Relaxed crystal structures

MnZrF6 (Fm-3m), relaxed in r2SCAN+U:
{"group": "Fm-3m", "cell": {"a": 8.25}, "sites": [["Mn", "4a", 0, 0, 0], ["Zr", "4b", 0.5, 0.5, 0.5], ["F", "24e", 0.2559, 0, 0]]}

MnHfF6 (Fm-3m), relaxed in r2SCAN+U:
{"group": "Fm-3m", "cell": {"a": 8.225}, "sites": [["Mn", "4a", 0, 0, 0], ["Hf", "4b", 0.5, 0.5, 0.5], ["F", "24e", 0.2567, 0, 0]]}

MnPuF6 (Fm-3m), relaxed in r2SCAN+U:
{"group": "Fm-3m", "cell": {"a": 8.47}, "sites": [["Mn", "4a", 0, 0, 0], ["Pu", "4b", 0.5, 0.5, 0.5], ["F", "24e", 0.2446, 0, 0]]}

MnZrF6 (P63/mmc), relaxed in r2SCAN+U:
{"group": "P6_3/mmc", "cell": {"a": 5.668, "c": 10.086}, "sites": [["Zr", "2a", 0, 0, 0], ["Mn", "2c", "1/3", "2/3", 0.25], ["F", "12k", 0.1671, 0.3342, 0.1157]]}

MnZrF6 (P63/mmc), relaxed in r2SCAN+U:
{"group": "P6_3/mmc", "cell": {"a": 5.692, "c": 9.95}, "sites": [["Mn", "2a", 0, 0, 0], ["Zr", "2c", "1/3", "2/3", 0.25], ["F", "12k", 0.1747, 0.3494, 0.122]]}

MnNbF6 (Fm-3m), relaxed in r2SCAN+U:
{"group": "Fm-3m", "cell": {"a": 8.187}, "sites": [["Mn", "4a", 0, 0, 0], ["Nb", "4b", 0.5, 0.5, 0.5], ["F", "24e", 0.2576, 0, 0]]}

MnZrF6 (Fm-3m), relaxed in r2SCAN:
{"group": "Fm-3m", "cell": {"a": 8.233}, "sites": [["Mn", "4a", 0, 0, 0], ["Zr", "4b", 0.5, 0.5, 0.5], ["F", "24e", 0.2553, 0, 0]]}

MnZrF6 (R-3), relaxed in r2SCAN:
{"group": "R-3", "cell": {"a": 5.61, "c": 14.317}, "sites": [["Mn", "3a", 0, 0, 0], ["Zr", "3b", 0, 0, 0.5], ["F", "18f", 0.2487, -0.0917, 0.0853]]}
